Relaxed structures: P63/m Ti3Se4(10-10) on Fm-3m TiN(100)

3 cells of Ti3Se4(10-10) on 12 of TiN(100), with [0001] along [01-5]; the film is strained by +3.8% and −1.8% in the plane and −0.6% along its normal. The learned potential PET-MAD placed the film on the substrate, for up to three pairs of terminations. DFT then relaxed up to 6 Å on each side of the interface, with the rest of the substrate held and the rest of the film rigid, and the same atoms of each slab alone.

The strained slab of P63/m Ti3Se4(10-10) alone (48 Se and 36 Ti atoms), relaxed in r2SCAN+rVV10:
84
Lattice="5.9858 8.9787 0 -5.9858 8.9787 0 0 0 32" pbc="T T F"
Se -5.926 8.901 7.093
Se -3.941 11.902 7.091
Se -1.932 14.884 7.093
Ti 0.835 1.559 8.69
Ti 2.83 4.553 8.691
Ti 4.827 7.543 8.69
Se -3.528 9.278 10.071
Se -1.533 12.27 10.071
Se 0.463 15.263 10.071
Se 0.958 3.707 10.299
Se 2.954 6.701 10.297
Se 4.949 9.693 10.298
Se -1.973 5.804 10.438
Se 0.023 8.797 10.437
Se 2.018 11.79 10.437
Ti -1.523 3.291 10.726
Ti 0.473 6.283 10.726
Ti 2.468 9.277 10.726
Ti -3.84 7.284 11.665
Ti -1.845 10.276 11.665
Ti 0.15 13.269 11.664
Ti 0.961 1.452 11.827
Ti 2.956 4.445 11.827
Ti 4.951 7.438 11.827
Ti -1.37 5.497 12.928
Ti 0.625 8.489 12.928
Ti 2.62 11.482 12.928
Se -0.875 2.946 13.117
Se 1.121 5.939 13.117
Se -1.916 8.11 13.141
Se 3.116 8.932 13.117
Se 0.08 11.103 13.141
Se 2.075 14.096 13.141
Se -5.332 8.436 13.416
Se -3.336 11.429 13.416
Se -1.341 14.422 13.416
Ti -3.557 7.074 14.841
Ti -1.562 10.067 14.841
Ti 0.433 13.059 14.841
Se -1.545 5.653 15.558
Se 0.45 8.646 15.558
Se 2.445 11.639 15.558
Se -3.361 9.117 16.368
Se -1.365 12.11 16.368
Se 0.63 15.103 16.368
Ti -1.344 7.702 17.09
Ti 0.651 10.695 17.09
Ti 2.646 13.688 17.09
Se -1.568 3.344 18.518
Se 0.428 6.337 18.518
Se 2.423 9.329 18.518
Se -2.964 6.649 18.805
Se -0.969 9.642 18.805
Se 1.027 12.635 18.805
Se -3.984 11.823 18.941
Se -1.989 14.816 18.941
Se 0.006 17.809 18.941
Ti -3.496 9.268 19.034
Ti -1.5 12.261 19.034
Ti 0.495 15.254 19.034
Ti 0.121 4.346 20.13
Ti 2.117 7.338 20.13
Ti 4.112 10.331 20.13
Ti -1.021 7.473 20.285
Ti 0.974 10.466 20.285
Ti 2.969 13.459 20.285
Ti -5.337 8.484 21.259
Ti -3.341 11.476 21.259
Ti -1.346 14.469 21.259
Se -2.895 8.967 21.546
Se -0.9 11.96 21.546
Se 1.095 14.953 21.546
Se 0.143 2.084 21.736
Se 2.139 5.077 21.736
Se 4.134 8.069 21.736
Se -1.367 5.509 21.893
Se 0.628 8.501 21.893
Se 2.624 11.494 21.893
Ti 0.224 4.263 23.323
Ti 2.219 7.256 23.323
Ti 4.214 10.249 23.323
Se -0.974 2.889 24.937
Se 1.022 5.882 24.937
Se 3.017 8.875 24.937
